Relaxed structures: I4/mmm CsAuCl3(100) on P42/nmc ZrO2(100)

1 cell of CsAuCl3(100) on 4 of ZrO2(100), with [010] along [010]; the film is strained by −1.8% and −3.5% in the plane and +1.9% along its normal. The learned potential PET-MAD placed the film on the substrate, for up to three pairs of terminations. DFT then relaxed up to 6 Å on each side of the interface, with the rest of the substrate held and the rest of the film rigid, and the same atoms of each slab alone.

The interface (14 Au, 42 Cl, 14 Cs, 88 O and 44 Zr atoms), relaxed in r2SCAN+rVV10:
202
Lattice="7.1917 0 0 0 10.4024 0 0 0 60.48" pbc="T T F"
O 1.797 0.977 7.318
O 5.393 0.977 7.318
O 1.797 6.178 7.318
O 5.393 6.178 7.318
O 1.797 3.429 7.373
O 5.393 3.429 7.373
O 1.797 8.63 7.373
O 5.393 8.63 7.373
Zr 0 2.107 7.657
Zr 3.595 2.107 7.657
Zr 0 7.309 7.657
Zr 3.595 7.309 7.657
Zr 1.799 4.759 8.923
Zr 5.394 4.759 8.923
Zr 1.799 9.96 8.923
Zr 5.394 9.96 8.923
O 0.001 0.749 9.177
O 3.597 0.749 9.177
O 3.594 3.389 9.21
O 7.19 3.389 9.21
O 0.001 5.95 9.177
O 3.597 5.95 9.177
O 3.594 8.59 9.21
O 7.19 8.59 9.21
O 1.795 4.185 10.987
O 5.391 4.185 10.987
O 1.795 9.386 10.987
O 5.391 9.386 10.987
O 1.799 1.598 11.141
O 5.394 1.598 11.141
Zr 0.003 2.546 11.144
Zr 3.599 2.546 11.144
O 1.799 6.799 11.141
O 5.394 6.799 11.141
Zr 0.003 7.747 11.144
Zr 3.599 7.747 11.144
Zr 1.798 0 12.829
Zr 5.394 0 12.829
O 0 1.041 12.829
O 3.596 1.041 12.829
O 0 3.642 12.829
O 3.596 3.642 12.829
Zr 1.798 5.201 12.829
Zr 5.394 5.201 12.829
O 0 6.242 12.829
O 3.596 6.242 12.829
O 0 8.843 12.829
O 3.596 8.843 12.829
O 1.798 1.56 14.627
O 5.394 1.56 14.627
Zr 0 2.601 14.627
Zr 3.596 2.601 14.627
O 1.798 4.16 14.627
O 5.394 4.16 14.627
O 1.798 6.761 14.627
O 5.394 6.761 14.627
Zr 0 7.802 14.627
Zr 3.596 7.802 14.627
O 1.798 9.361 14.627
O 5.394 9.361 14.627
Zr 1.798 0 16.425
Zr 5.394 0 16.425
O 0 1.041 16.425
O 3.596 1.041 16.425
O 0 3.642 16.425
O 3.596 3.642 16.425
Zr 1.798 5.201 16.425
Zr 5.394 5.201 16.425
O 0 6.242 16.425
O 3.596 6.242 16.425
O 0 8.843 16.425
O 3.596 8.843 16.425
O 1.798 1.56 18.223
O 5.394 1.56 18.223
Zr 0 2.601 18.223
Zr 3.596 2.601 18.223
O 1.798 4.16 18.223
O 5.394 4.16 18.223
O 1.798 6.761 18.223
O 5.394 6.761 18.223
Zr 0 7.802 18.223
Zr 3.596 7.802 18.223
O 1.798 9.361 18.223
O 5.394 9.361 18.223
Zr 1.798 0 20.02
Zr 5.394 0 20.02
O 0 1.041 20.02
O 3.596 1.041 20.02
O 0 3.642 20.02
O 3.596 3.642 20.02
Zr 1.798 5.201 20.02
Zr 5.394 5.201 20.02
O 0 6.242 20.02
O 3.596 6.242 20.02
O 0 8.843 20.02
O 3.596 8.843 20.02
O 1.798 1.584 21.735
O 5.394 1.6 21.706
Zr 3.598 2.548 21.724
Zr 7.189 2.548 21.724
O 5.394 6.801 21.713
Zr 3.599 7.754 21.72
Zr 7.189 7.755 21.72
O 1.798 6.786 21.751
O 1.798 4.176 21.851
O 5.394 4.192 21.86
O 1.798 9.373 21.856
O 5.394 9.391 21.859
O 3.61 0.809 23.642
O 7.177 0.809 23.642
O 3.609 3.462 23.626
O 7.178 3.462 23.626
O 3.62 8.648 23.642
O 7.167 8.648 23.643
O 3.618 6.024 23.668
O 7.169 6.024 23.668
Zr 1.798 4.82 23.87
Zr 5.394 4.809 23.908
Zr 1.798 10.038 23.876
Zr 5.393 10.029 23.914
Zr 0.022 2.18 25.203
Zr 3.573 2.18 25.203
Zr 0.019 7.372 25.191
Zr 3.576 7.372 25.19
O 1.798 3.503 25.398
O 1.799 8.693 25.435
O 1.797 1.027 25.451
O 5.393 1.022 25.515
O 5.393 3.512 25.465
O 1.798 6.232 25.492
O 5.393 8.709 25.532
O 5.394 6.236 25.595
Cl 3.634 2.345 27.866
Cl 7.146 2.345 27.865
Cs 5.386 9.867 28.383
Cs 5.39 5.158 28.603
Au 1.791 7.553 28.715
Cl 1.788 9.816 28.709
Cl 1.794 5.29 28.83
Au 1.793 2.342 29.346
Cl 0.151 2.37 31.003
Cl 3.434 2.369 31.003
Cl 3.744 7.593 31.045
Cl 7.031 7.592 31.045
Cs 1.792 5.043 32.715
Au 5.387 7.594 32.726
Cs 1.791 10.127 32.724
Au 5.388 2.387 32.84
Cl 5.388 4.692 32.811
Cl 5.388 0.083 32.863
Cl 3.729 7.591 34.414
Cl 7.045 7.59 34.414
Cl 0.134 2.391 34.787
Cl 3.449 2.389 34.786
Au 1.792 2.39 36.467
Cs 5.388 5.004 36.468
Cl 1.798 5.298 36.468
Au 1.791 7.591 36.466
Cl 1.786 9.884 36.467
Cs 5.387 10.178 36.466
Cl 0.133 2.39 38.147
Cl 3.45 2.388 38.148
Cl 3.729 7.593 38.52
Cl 7.045 7.59 38.52
Cl 5.394 0.097 40.201
Au 5.387 2.39 40.199
Cl 5.381 4.683 40.2
Cs 1.791 4.977 40.2
Au 5.387 7.592 40.2
Cs 1.792 10.205 40.201
Cl 3.729 7.591 41.881
Cl 7.045 7.59 41.881
Cl 0.134 2.391 42.253
Cl 3.449 2.389 42.253
Au 1.792 2.39 43.933
Cs 5.388 5.004 43.934
Cl 1.798 5.298 43.934
Au 1.791 7.591 43.933
Cl 1.786 9.884 43.933
Cs 5.387 10.178 43.933
Cl 0.133 2.39 45.614
Cl 3.45 2.388 45.614
Cl 3.729 7.593 45.986
Cl 7.045 7.59 45.986
Cl 5.393 0.099 47.698
Au 5.387 2.389 47.707
Cl 5.379 4.678 47.698
Cs 1.789 4.977 47.681
Au 5.387 7.589 47.666
Cs 1.795 10.205 47.681
Cl 3.74 7.59 49.35
Cl 7.029 7.591 49.355
Cl 0.174 2.393 49.788
Cl 3.407 2.393 49.787
Cs 5.384 10.267 51.349
Cs 5.388 4.924 51.351
Au 1.791 2.39 51.485
Au 1.787 7.591 51.504
Cl 1.796 5.33 51.569
Cl 1.778 9.853 51.567
Cl 0.088 2.387 53.073
Cl 3.492 2.393 53.078

The strained slab of I4/mmm CsAuCl3(100) alone (14 Au, 42 Cl and 14 Cs atoms), relaxed in r2SCAN+rVV10:
70
Lattice="7.1917 0 0 0 10.4024 0 0 0 40.32" pbc="T T F"
Cl 0.108 2.353 7.298
Cl 3.465 2.353 7.295
Cl 1.796 5.427 8.346
Au 1.788 7.64 8.799
Au 1.788 2.443 8.894
Cs 5.389 4.948 8.906
Cs 5.38 10.285 9.07
Cl 1.781 9.882 9.162
Cl 0.165 2.496 10.581
Cl 3.413 2.497 10.578
Cl 3.736 7.526 11.024
Cl 7.038 7.524 11.024
Cl 5.382 0.078 12.656
Au 5.386 2.371 12.681
Cl 5.39 4.659 12.7
Cs 1.797 4.979 12.72
Au 5.388 7.549 12.694
Cs 1.785 10.206 12.696
Cl 3.73 7.585 14.372
Cl 7.046 7.583 14.372
Cl 0.135 2.384 14.745
Cl 3.45 2.382 14.744
Au 1.792 2.384 16.425
Cs 5.389 4.997 16.426
Cl 1.798 5.291 16.426
Au 1.792 7.584 16.424
Cl 1.786 9.877 16.424
Cs 5.388 10.171 16.424
Cl 0.134 2.383 18.105
Cl 3.45 2.381 18.105
Cl 3.73 7.585 18.478
Cl 7.046 7.583 18.478
Cl 5.394 0.09 20.159
Au 5.388 2.383 20.157
Cl 5.382 4.676 20.158
Cs 1.792 4.97 20.157
Au 5.388 7.585 20.158
Cs 1.793 10.198 20.159
Cl 3.73 7.585 21.838
Cl 7.046 7.583 21.839
Cl 0.135 2.384 22.211
Cl 3.45 2.382 22.211
Au 1.792 2.384 23.891
Cs 5.389 4.997 23.892
Cl 1.798 5.291 23.892
Au 1.792 7.584 23.89
Cl 1.786 9.877 23.891
Cs 5.388 10.171 23.89
Cl 0.134 2.383 25.571
Cl 3.45 2.381 25.572
Cl 3.73 7.585 25.944
Cl 7.046 7.583 25.944
Cs 1.79 4.97 27.639
Au 5.388 7.582 27.624
Cs 1.796 10.198 27.639
Cl 5.394 0.092 27.655
Au 5.388 2.382 27.664
Cl 5.38 4.671 27.655
Cl 3.741 7.583 29.308
Cl 7.03 7.584 29.313
Cl 0.175 2.386 29.746
Cl 3.408 2.386 29.745
Cs 5.389 4.917 31.309
Cs 5.385 10.26 31.307
Au 1.792 2.383 31.443
Cl 1.797 5.323 31.527
Au 1.788 7.584 31.462
Cl 1.779 9.846 31.525
Cl 0.088 2.38 33.031
Cl 3.493 2.386 33.035
